Relaxed structures from a DFT study of an O vacancy near the interface of amorphous HfO2 on amorphous InGaZn4O7

They can include metastable forms and reference structures, such as a clean host or a free molecule. Learned potentials proposed many of the starting structures, and made any amorphous part.

A periodic cell (Ga11Hf40In11O156Zn44, charge +2), relaxed in r2SCAN:
262
Lattice="11 0 0 0 11 0 0 0 26.5684" pbc="T T T"
O 4.323 8.6 0.135
In 2.434 2.518 0.564
O 10.942 7.065 0.557
O 2.911 6.414 0.671
O 9.716 9.744 0.9
O 6.7 8.865 0.989
Zn 7.283 7.005 1.065
O 1.459 4.237 1.293
O 6.143 5.437 1.275
Zn 5.743 1.814 1.455
O 5.237 10.968 1.505
Zn 2.893 8.257 1.563
O 1.88 9.852 1.691
In 7.861 10.447 1.678
Zn 4.408 5.87 1.986
O 7.657 1.457 2.215
Zn 10.149 7.51 2.234
Zn 3.425 10.895 2.209
Zn 0.114 10.183 2.341
O 2.781 1.754 2.438
Ga 9.202 2.289 2.524
O 10.608 1.171 2.573
O 5.346 3.278 2.579
Zn 6.915 4.378 2.739
O 8.399 6.936 2.653
Zn 5.608 8.955 2.736
O 8.923 4.004 2.806
O 4.277 7.634 2.901
Zn 1.472 4.965 3.076
Zn 1.149 1.68 3.579
O 3.415 5.301 3.607
O 7.1 9.905 3.636
O 0.181 6.297 3.689
O 10.358 8.934 3.686
In 3.761 3.16 3.852
O 4.158 10.377 3.993
In 9.009 5.686 4.223
Zn 5.859 0.204 4.449
O 1.671 3.394 4.381
O 2.247 8.312 4.537
O 7.067 4.878 4.655
Ga 3.596 6.918 4.657
Ga 0.483 7.851 4.72
Zn 8.474 9.022 4.746
O 1.525 0.36 5.024
O 5.09 2.018 5.057
Ga 2.819 9.985 5.151
Zn 6.404 3.352 5.552
O 8.341 7.266 5.64
O 5.041 7.34 5.731
Zn 1.039 4.668 5.827
O 10.044 4.983 5.946
Zn 6.552 6.179 6.127
O 8.929 10.423 6.054
O 2.397 6.051 6.167
O 6.031 10.825 6.424
O 0.157 7.955 6.525
Ga 1.228 1.329 6.569
Zn 9.514 3.281 6.655
Zn 4.71 1.275 6.816
O 7.829 2.415 6.756
Zn 5.328 8.941 6.813
Ga 7.739 0.459 6.941
O 0.461 2.984 6.885
O 5.332 4.465 6.883
O 3.316 9.498 6.889
Zn 10.265 9.639 7.237
In 9.486 6.679 7.347
O 2.88 1.17 7.417
Zn 3.721 5.337 7.454
Zn 2.033 7.715 7.53
O 0.155 0.33 7.675
O 7.617 5.56 7.929
O 6.314 8.346 8.392
O 5.249 2.03 8.537
In 6.51 3.72 8.495
Ga 2.694 10.499 8.478
Zn 0.704 3.926 8.708
O 10.67 5.567 8.704
O 3.503 6.912 8.728
O 9.424 8.467 8.678
O 7.715 0.3 8.756
O 1.493 9.131 8.839
O 2.628 4.185 8.893
Zn 3.328 2.385 9.209
Ga 0.265 0.97 9.406
Zn 5.771 0.543 9.635
In 6.763 6.531 9.594
Zn 4.581 8.339 9.642
O 4.211 10.273 9.623
O 2.06 0.831 9.833
O 10.678 2.646 9.758
In 7.733 9.389 9.801
O 5.366 4.969 10.054
In 10.934 8.991 10.245
Zn 8.289 1.398 10.418
O 7.372 3.166 10.429
In 3.292 5.594 10.414
Ga 10.319 5.948 10.446
O 10.114 10.947 10.353
O 8.47 6.145 10.843
O 6.244 8.093 10.909
O 0.572 7.16 10.999
O 6.947 0.041 11.109
O 4.064 2.184 11.057
Zn 5.575 3.405 11.396
In 3.336 0.058 11.537
O 9.019 8.904 11.472
Zn 8.462 4.311 11.622
O 3.751 7.359 11.558
Zn 10.778 2.654 11.731
O 10.486 4.59 11.706
O 1.565 9.926 11.948
Zn 2.04 8.07 12.088
O 2.428 4.756 12.159
Zn 9.476 10.672 12.226
O 9.107 1.645 12.283
Zn 2.745 2.749 12.404
Zn 8.293 7.434 12.489
Ga 5.193 8.046 12.552
O 4.752 9.844 12.612
Zn 6.428 10.839 12.949
O 1.025 1.909 12.971
Zn 0.623 5.487 13.05
O 5.155 4.036 13.215
O 6.542 7.047 13.383
O 3.71 1.009 13.468
O 8.212 4.144 13.544
O 1.448 7.176 13.695
Zn 1.058 10.921 13.692
O 6.56 1.654 13.809
Ga 8.29 2.311 13.848
Zn 3.502 5.028 13.815
O 9.544 6.707 13.845
Zn 6.515 5.129 13.938
O 10.215 10.015 13.883
Zn 10.756 8.153 14.259
O 7.167 9.599 14.284
O 2.939 3.212 14.433
O 10.955 4.33 14.626
O 4.508 8.166 14.623
Zn 4.085 10.304 14.567
Hf 4.813 2.247 14.7
O 2.207 9.78 14.895
Hf 1.109 2.719 14.995
O 9.328 1.563 15.173
Hf 9.283 5.296 15.3
Hf 2.576 7.747 15.365
Hf 8.75 10.34 15.37
O 3.048 5.783 15.535
Hf 6.516 7.863 15.487
O 0.958 0.884 15.624
O 7.256 5.92 15.593
O 4.768 0.687 16.017
O 5.061 3.787 16.08
O 0.626 7.957 16.088
O 8.463 8.357 16.107
O 8.192 3.794 16.214
O 7.544 0.474 16.553
O 10.239 10.01 16.644
O 1.821 3.321 16.827
Hf 1.308 10.267 16.849
O 5.368 6.551 17.011
O 5.851 9.099 16.977
O 9.803 6.023 17.107
Hf 8.742 2.097 17.184
Hf 3.361 4.651 17.211
O 2.895 8.728 17.166
Hf 6.585 4.724 17.347
Hf 10.095 8.023 17.428
Hf 5.837 0.056 17.654
O 1.94 0.656 18.107
O 10.239 3.512 18.068
Hf 4.47 7.913 18.166
O 10.127 1.023 18.287
O 7.237 2.842 18.303
Hf 0.897 2.272 18.487
O 4.897 4.275 18.542
O 2.995 6.238 18.465
O 0.378 9.307 18.618
O 7.679 5.833 18.75
O 8.768 8.628 18.925
O 7.458 0.221 19.024
O 4.701 9.866 18.964
O 5.101 1.472 19.22
O 2.307 3.783 19.221
Hf 9.575 5.111 19.17
O 0.252 6.728 19.328
Hf 9.331 10.591 19.547
O 5.577 7.392 19.85
Hf 4.177 3.215 20.101
Hf 1.811 5.613 20.16
Hf 7.631 7.612 20.238
Hf 7.186 1.959 20.254
O 8.618 3.61 20.389
Hf 1.042 8.745 20.384
O 0.563 1.947 20.476
Hf 4.346 10.945 20.567
O 2.387 10.258 20.677
O 10.895 4.625 20.787
O 8.947 1.102 20.85
O 2.644 7.493 20.851
O 8.934 6.351 20.956
O 10.848 10.315 21.025
O 3.309 1.652 21.144
O 5.913 3.389 21.113
O 3.494 4.844 21.319
O 8.349 9.485 21.297
O 6.152 0.509 21.451
Hf 9.982 2.723 21.557
Hf 4.671 7.345 21.708
Hf 1.539 0.752 21.829
O 4.755 9.404 21.875
O 10.949 7.875 22.02
O 6.731 7.913 22.147
O 1.353 5.775 22.407
Hf 10.166 5.871 22.471
Hf 6.677 9.962 22.624
O 5.722 5.863 22.693
O 7.876 2.524 22.768
O 1.528 2.979 22.761
Hf 9.943 9.84 22.849
Hf 6.504 4.041 22.945
O 10.809 1.072 23.037
O 1.313 9.67 23.091
Hf 2.76 4.401 23.216
O 10.191 3.878 23.267
O 3.617 7.419 23.443
Hf 1.579 7.618 23.414
O 8.229 5.463 23.475
O 8.305 10.858 23.541
O 2.614 0.739 23.646
O 4.612 3.413 23.576
O 8.884 8.241 23.789
Hf 7.063 7.077 24.104
O 5.758 0.632 24.251
Hf 0.374 2.547 24.503
O 10.951 6.747 24.479
O 6.131 8.921 24.497
Hf 7.715 1.453 24.606
Hf 4.112 1.709 24.625
O 2.391 5.702 24.811
O 10.642 9.856 24.942
Zn 8.971 4.303 24.958
Hf 1.823 10.404 25.009
O 2.339 3.083 25.108
O 7.096 3.49 25.058
O 5.571 6.124 25.285
O 2.057 8.408 25.281
O 9.516 1.857 25.38
Hf 3.858 7.131 25.502
Hf 9.851 8.057 25.635
O 10.776 4.177 25.718
O 3.647 0.032 25.826
O 8.203 6.962 25.9
O 0.99 1.055 26.032
Hf 5.554 10.109 26.128
O 7.322 0.268 26.281
Zn 10.124 0.272 26.297
Zn 5.767 4.343 26.252
Hf 1.058 5.576 26.379
O 4.619 2.638 26.455

A periodic cell (Ga11Hf40In11O156Zn44), relaxed in r2SCAN:
262
Lattice="11 0 0 0 11 0 0 0 26.5684" pbc="T T T"
O 4.423 8.631 0.037
O 2.983 6.474 0.595
O 10.989 7.108 0.599
Zn 0.033 10.652 0.597
O 6.732 9.032 0.938
O 9.63 9.476 0.992
O 1.847 10.013 1.032
In 0.507 2.667 1.074
Zn 7.278 7.165 1.134
O 6.129 5.582 1.315
Zn 2.85 8.416 1.279
Zn 5.862 1.829 1.375
O 5.062 0.045 1.483
O 1.377 4.535 1.458
In 7.936 10.565 1.652
Zn 4.37 6.017 1.946
Zn 3.161 0.214 1.963
Zn 10.128 7.903 2.225
O 7.744 1.526 2.318
O 2.245 1.875 2.436
O 5.261 3.259 2.53
Zn 5.429 9.272 2.469
Ga 9.285 2.474 2.608
O 8.752 4.214 2.696
Zn 6.789 4.382 2.728
O 8.346 7.316 2.814
O 4.159 7.883 2.761
Zn 1.416 5.266 3.209
In 3.566 3.213 3.617
O 3.396 5.506 3.611
O 6.952 10.022 3.594
O 0.033 6.542 3.677
Zn 0.911 1.923 3.858
O 10.213 9.185 3.94
O 3.843 10.644 3.879
In 8.916 5.757 4.15
Zn 5.639 0.299 4.348
O 9.969 1.884 4.356
Zn 8.115 8.723 4.447
O 1.646 3.633 4.454
Ga 3.633 7.18 4.471
O 6.95 4.927 4.635
O 2.141 8.381 4.594
Zn 10.076 10.954 4.688
Ga 0.352 7.972 4.809
O 4.864 2.11 5.003
O 1.2 0.325 5.136
Ga 2.688 10.087 5.143
Zn 6.203 3.406 5.471
O 8.175 7.239 5.692
O 4.991 7.464 5.656
O 9.929 4.968 5.858
Zn 9.468 3.066 6.042
Zn 0.922 4.715 5.952
Zn 6.423 6.188 6.116
O 8.843 10.462 6.093
O 5.936 10.901 6.339
O 2.195 6.067 6.43
O 10.987 7.959 6.598
Ga 1.11 1.348 6.703
O 7.688 2.448 6.67
Zn 4.583 1.332 6.756
Zn 5.303 9.038 6.757
O 3.308 9.639 6.849
Ga 7.605 0.543 6.918
O 0.333 2.98 6.907
O 5.281 4.555 6.908
In 9.384 6.59 7.338
Zn 10.092 9.594 7.368
O 2.781 1.208 7.455
Zn 3.613 5.286 7.492
Zn 1.828 7.558 7.67
O 0.07 0.27 7.763
O 7.575 5.541 7.989
O 6.295 8.36 8.337
In 6.535 3.672 8.42
O 5.201 2.032 8.483
Ga 2.64 10.464 8.469
O 7.656 0.285 8.731
Zn 0.593 3.89 8.709
O 10.655 5.593 8.72
O 9.348 8.406 8.764
O 2.55 4.138 8.923
O 3.465 6.891 8.889
O 1.46 9.067 8.852
Zn 3.283 2.359 9.227
Ga 0.223 0.924 9.488
Zn 4.598 8.359 9.458
Zn 5.718 0.568 9.622
In 6.704 6.465 9.634
O 4.179 10.259 9.593
O 10.657 2.6 9.827
In 7.662 9.357 9.811
O 2.021 0.754 9.867
O 5.332 4.883 10.05
In 10.918 8.947 10.317
Zn 8.261 1.354 10.429
O 7.359 3.118 10.398
O 10.069 10.88 10.406
In 3.281 5.498 10.473
Ga 10.265 5.916 10.467
O 8.416 6.116 10.885
O 6.034 8.011 10.863
O 4.08 2.087 11.037
O 6.884 0.001 11.095
O 0.525 7.113 11.066
Zn 5.577 3.346 11.379
O 8.916 8.869 11.507
In 3.326 10.973 11.542
Zn 8.407 4.258 11.636
O 10.412 4.552 11.72
Zn 10.763 2.629 11.794
O 1.579 9.783 11.93
O 2.285 4.585 12.098
O 3.715 6.884 12.114
Zn 2.063 7.945 12.166
O 9.076 1.597 12.303
Zn 9.398 10.622 12.271
Zn 2.753 2.656 12.402
Zn 8.313 7.381 12.558
Ga 5.166 7.944 12.601
O 4.72 9.739 12.595
O 1.023 1.809 12.972
Zn 6.387 10.781 12.956
Zn 0.565 5.441 13.068
O 5.151 4.009 13.178
O 6.562 7.017 13.42
O 3.723 0.937 13.467
O 8.188 4.096 13.562
Zn 3.485 5.11 13.638
Zn 1.053 10.855 13.7
O 6.548 1.613 13.798
O 1.406 7.102 13.775
Ga 8.28 2.268 13.887
O 9.57 6.653 13.877
O 10.225 9.959 13.882
Zn 6.493 5.079 13.986
Zn 10.765 8.11 14.343
O 7.197 9.583 14.283
O 2.965 3.202 14.385
O 10.945 4.253 14.626
Zn 4.096 10.263 14.612
Hf 4.815 2.235 14.696
O 4.547 8.199 14.717
O 2.203 9.718 14.883
Hf 1.153 2.683 14.986
O 9.345 1.513 15.186
Hf 9.298 5.243 15.339
Hf 2.606 7.7 15.411
Hf 8.772 10.313 15.389
O 3.128 5.747 15.472
Hf 6.542 7.837 15.532
O 1.006 0.853 15.626
O 7.288 5.882 15.613
O 4.784 0.675 16.028
O 5.12 3.756 16.062
O 8.495 8.329 16.124
O 8.219 3.738 16.227
O 0.679 7.912 16.159
O 7.554 0.461 16.542
O 10.29 9.962 16.622
O 1.873 3.304 16.796
Hf 1.349 10.249 16.871
O 5.418 6.555 17.022
O 5.911 9.094 17.013
O 9.846 6.003 17.114
Hf 8.764 2.051 17.237
Hf 3.417 4.633 17.17
O 2.941 8.739 17.181
Hf 6.64 4.708 17.392
Hf 10.138 8.006 17.475
Hf 5.872 0.068 17.677
O 2.014 0.647 18.093
O 10.283 3.488 18.072
Hf 4.517 7.912 18.19
O 10.206 0.989 18.252
O 7.303 2.878 18.359
O 3.035 6.223 18.396
Hf 0.955 2.257 18.474
O 4.935 4.264 18.524
O 0.401 9.341 18.649
O 7.737 5.815 18.755
O 8.805 8.66 18.936
O 7.557 0.296 19.005
O 4.747 9.866 18.97
O 5.13 1.466 19.202
O 2.362 3.769 19.194
Hf 9.627 5.095 19.191
O 0.309 6.767 19.318
Hf 9.416 10.605 19.588
O 5.67 7.416 19.847
Hf 4.231 3.205 20.108
Hf 1.883 5.602 20.15
Hf 7.284 1.993 20.329
Hf 7.711 7.66 20.292
O 0.641 1.891 20.438
O 8.728 3.636 20.426
Hf 1.107 8.73 20.396
Hf 4.408 10.952 20.576
O 2.453 10.246 20.694
O 9.063 1.141 20.842
O 10.994 4.635 20.758
O 2.754 7.493 20.757
O 9.018 6.378 20.956
O 5.971 3.427 21.079
O 10.922 10.291 21.067
O 3.389 1.636 21.201
O 3.54 4.832 21.283
O 8.422 9.523 21.316
O 6.228 0.522 21.422
Hf 10.137 2.746 21.577
Hf 4.748 7.367 21.699
Hf 1.603 0.732 21.863
O 4.828 9.43 21.873
O 0.039 7.884 22.055
O 6.802 7.961 22.167
O 1.433 5.799 22.385
Hf 10.23 5.889 22.507
O 1.501 2.978 22.614
O 5.798 5.887 22.649
O 7.885 2.519 22.699
Hf 6.721 10.026 22.668
Hf 10.03 9.869 22.925
O 10.81 1.058 22.97
Hf 6.553 4.05 22.959
Hf 2.779 4.352 23.214
O 1.407 9.683 23.154
O 10.327 3.93 23.287
O 3.688 7.516 23.408
O 4.664 3.407 23.516
O 8.329 5.488 23.482
Hf 1.639 7.608 23.458
O 8.37 10.857 23.6
O 2.36 0.911 23.822
O 8.986 8.23 23.795
Hf 7.173 7.082 24.099
O 5.789 0.634 24.224
Hf 0.549 2.411 24.451
O 0.005 6.686 24.529
O 6.208 8.933 24.491
Hf 7.79 1.495 24.635
O 2.481 5.767 24.74
Hf 4.087 1.879 24.813
Zn 9.148 4.107 24.929
O 2.459 3.187 24.99
O 7.19 3.563 24.991
O 10.733 9.823 25.054
Hf 1.885 10.386 25.125
O 9.575 2.077 25.183
O 5.672 6.116 25.238
O 2.117 8.355 25.309
Hf 3.981 7.142 25.422
O 3.736 0.034 25.724
Hf 9.885 8.058 25.681
O 0.022 4.047 25.857
O 8.191 7.052 25.962
Hf 5.615 10.202 26.017
O 0.917 1.08 26.123
Zn 5.92 4.411 26.268
O 7.287 0.444 26.354
O 5.021 2.666 26.362
Hf 1.163 5.683 26.367

A periodic cell (Ga11Hf40In11O156Zn44), relaxed in r2SCAN:
262
Lattice="11 0 0 0 11 0 0 0 26.5684" pbc="T T T"
O 4.38 8.643 0.199
O 10.985 7.084 0.522
O 2.99 6.508 0.7
O 9.719 9.41 0.806
O 6.803 8.987 0.902
Zn 0.316 10.423 0.906
In 1.003 2.475 1.008
Zn 7.339 7.112 1.113
O 6.209 5.525 1.335
Zn 6.044 1.768 1.37
O 5.161 0.005 1.522
O 1.369 4.492 1.533
Zn 2.924 8.343 1.559
In 8.056 10.513 1.557
O 1.886 9.894 1.759
Zn 4.479 6.03 1.981
Zn 3.339 0.131 2.184
O 8.018 1.475 2.205
Zn 10.199 7.842 2.161
O 2.496 1.856 2.516
Ga 9.564 2.438 2.495
Zn 5.571 9.191 2.501
O 5.491 3.145 2.596
O 8.942 4.156 2.664
Zn 6.985 4.314 2.69
O 8.438 7.265 2.778
O 4.34 7.801 2.926
Zn 1.536 5.205 3.267
O 3.526 5.423 3.62
O 0.148 6.527 3.64
O 7.105 10.009 3.557
In 3.775 3.204 3.675
Zn 1.064 1.907 3.862
O 10.288 9.176 3.869
O 4.04 10.585 4.017
In 9.071 5.712 4.118
O 10.122 1.877 4.338
Zn 5.828 0.26 4.387
Zn 8.238 8.685 4.403
O 1.821 3.582 4.508
O 7.12 4.886 4.617
Ga 3.689 7.043 4.627
O 2.245 8.34 4.585
Zn 10.167 10.948 4.642
Ga 0.444 7.982 4.749
O 5.043 2.065 5.035
O 1.319 0.279 5.134
Ga 2.788 10.025 5.169
Zn 6.39 3.363 5.452
O 8.318 7.213 5.655
O 10.093 4.96 5.848
O 5.096 7.38 5.759
Zn 9.616 3.049 6.002
Zn 1.09 4.709 5.961
Zn 6.575 6.14 6.099
O 8.966 10.448 6.079
O 2.424 6.107 6.288
O 6.058 10.854 6.383
O 0.126 7.951 6.557
Ga 1.221 1.327 6.684
O 7.834 2.425 6.671
Zn 4.709 1.31 6.769
Zn 5.411 9.001 6.757
Ga 7.739 0.521 6.925
O 0.471 2.97 6.908
O 5.39 4.497 6.876
O 3.344 9.505 6.892
In 9.505 6.584 7.314
Zn 10.225 9.575 7.344
O 2.896 1.143 7.437
Zn 3.759 5.303 7.484
Zn 2.039 7.672 7.544
O 0.155 0.275 7.748
O 7.659 5.546 7.961
In 6.628 3.663 8.405
O 6.39 8.36 8.361
O 5.285 2.025 8.498
Ga 2.702 10.459 8.478
O 7.751 0.286 8.74
Zn 0.659 3.874 8.706
O 10.709 5.564 8.723
O 9.444 8.401 8.737
O 3.543 6.898 8.849
O 2.625 4.146 8.875
O 1.522 9.07 8.854
Zn 3.357 2.365 9.205
Ga 0.271 0.923 9.475
Zn 4.666 8.367 9.46
Zn 5.783 0.551 9.622
In 6.756 6.468 9.602
O 4.237 10.261 9.6
O 10.697 2.597 9.815
In 7.75 9.354 9.791
O 2.073 0.772 9.854
O 5.371 4.896 10.02
In 10.984 8.94 10.305
Zn 8.302 1.365 10.419
O 7.399 3.129 10.396
In 3.31 5.51 10.442
O 10.13 10.872 10.402
Ga 10.302 5.914 10.458
O 8.45 6.125 10.87
O 6.069 7.992 10.867
O 4.104 2.103 11.034
O 0.563 7.102 11.067
O 6.939 10.985 11.09
Zn 5.598 3.363 11.353
O 8.96 8.857 11.495
In 3.344 10.982 11.528
Zn 8.426 4.279 11.639
O 10.426 4.556 11.724
Zn 10.777 2.636 11.778
O 1.598 9.786 11.924
O 2.295 4.59 12.063
O 3.723 6.881 12.102
Zn 2.079 7.948 12.179
Zn 9.42 10.621 12.247
O 9.094 1.601 12.293
Zn 2.756 2.667 12.384
Zn 8.305 7.385 12.545
Ga 5.178 7.943 12.576
O 4.723 9.736 12.585
Zn 6.39 10.775 12.934
O 1.029 1.821 12.961
Zn 0.568 5.449 13.071
O 5.147 4.009 13.156
O 6.555 7.02 13.422
O 3.712 0.937 13.451
O 8.178 4.104 13.559
Zn 3.49 5.126 13.596
Zn 1.052 10.858 13.681
O 6.542 1.61 13.775
O 1.389 7.116 13.78
Ga 8.272 2.271 13.859
O 9.549 6.658 13.882
O 10.21 9.968 13.879
Zn 6.478 5.082 13.98
Zn 10.744 8.119 14.33
O 7.159 9.582 14.281
O 2.952 3.206 14.389
O 10.928 4.263 14.631
Zn 4.08 10.257 14.598
Hf 4.805 2.232 14.668
O 4.516 8.203 14.721
O 2.185 9.717 14.879
Hf 1.136 2.688 14.976
O 9.307 1.519 15.181
Hf 9.275 5.253 15.343
O 3.108 5.752 15.419
Hf 2.577 7.71 15.427
Hf 8.737 10.322 15.367
Hf 6.499 7.837 15.535
O 0.978 0.849 15.584
O 7.255 5.887 15.616
O 4.758 0.684 16.012
O 5.099 3.761 16.025
O 8.462 8.341 16.112
O 8.188 3.75 16.226
O 0.638 7.941 16.159
O 7.526 0.451 16.546
O 10.239 9.999 16.624
O 1.821 3.308 16.808
Hf 1.299 10.273 16.859
O 5.362 6.56 17.02
O 5.86 9.093 17.014
Hf 3.379 4.624 17.099
O 9.807 6.019 17.125
Hf 8.717 2.06 17.22
O 2.892 8.772 17.194
Hf 6.587 4.7 17.372
Hf 10.085 8.025 17.465
Hf 5.832 0.057 17.663
O 1.918 0.701 18.074
O 10.233 3.51 18.063
Hf 4.448 7.909 18.203
O 10.131 1.029 18.308
O 7.222 2.838 18.326
O 2.95 6.21 18.291
Hf 0.887 2.307 18.52
O 4.865 4.247 18.492
O 0.308 9.385 18.647
O 7.666 5.779 18.734
O 8.726 8.646 18.913
O 7.469 0.265 19.014
O 4.723 9.866 18.976
O 5.069 1.481 19.214
O 2.286 3.787 19.233
Hf 9.539 5.095 19.189
O 0.267 6.834 19.322
Hf 9.338 10.586 19.559
O 5.624 7.405 19.84
Hf 4.161 3.226 20.091
Hf 1.829 5.666 20.076
Hf 7.176 1.965 20.316
Hf 7.641 7.691 20.318
O 8.621 3.608 20.38
Hf 1.054 8.758 20.367
O 0.6 1.999 20.533
O 2.364 10.313 20.505
Hf 4.321 10.966 20.55
O 2.76 7.576 20.557
O 10.921 4.657 20.748
O 8.947 1.087 20.863
O 8.953 6.386 20.937
O 5.866 3.389 21.129
O 10.857 10.335 21.053
O 3.287 1.664 21.181
O 3.573 5.021 21.159
O 8.336 9.483 21.277
O 6.126 0.5 21.442
Hf 9.969 2.71 21.586
Hf 4.657 7.38 21.662
Hf 1.547 0.684 21.815
O 4.644 9.439 21.907
O 10.915 7.988 22.053
O 6.657 7.986 22.183
O 1.395 5.969 22.291
Hf 10.217 5.86 22.453
O 7.831 2.51 22.683
O 5.68 5.856 22.661
Hf 9.803 9.833 22.811
Hf 6.484 10.058 22.786
O 1.714 9.711 22.936
O 10.829 1.155 22.95
Hf 6.52 4.046 22.99
O 1.789 3.385 23.151
O 10.289 3.916 23.216
Hf 3.044 4.795 23.159
O 3.506 7.21 23.345
O 8.23 5.459 23.423
Hf 1.478 7.726 23.463
O 8.236 10.854 23.582
O 4.608 3.482 23.701
O 2.305 1.043 23.772
O 8.773 8.242 23.788
Hf 7.062 7.045 24.093
O 5.698 0.537 24.252
O 10.934 6.663 24.439
Hf 0.539 2.469 24.511
O 5.943 8.833 24.54
O 10.829 9.526 24.626
Hf 7.738 1.504 24.659
Zn 9.125 4.141 24.915
O 2.511 5.64 24.944
Hf 1.845 10.429 24.915
Hf 3.929 1.957 24.971
O 7.175 3.567 24.988
O 9.529 2.077 25.117
O 5.569 6.104 25.276
O 2.174 8.43 25.264
Hf 3.908 7.204 25.498
Hf 9.832 8.012 25.603
O 3.619 0.029 25.763
O 2.255 2.769 25.818
O 10.947 4.092 25.8
O 8.171 6.933 25.905
O 0.726 0.698 26.062
Hf 5.527 10.2 26.077
O 7.244 0.426 26.344
Zn 5.909 4.405 26.282
O 5.106 2.614 26.404
Hf 1.143 5.582 26.464
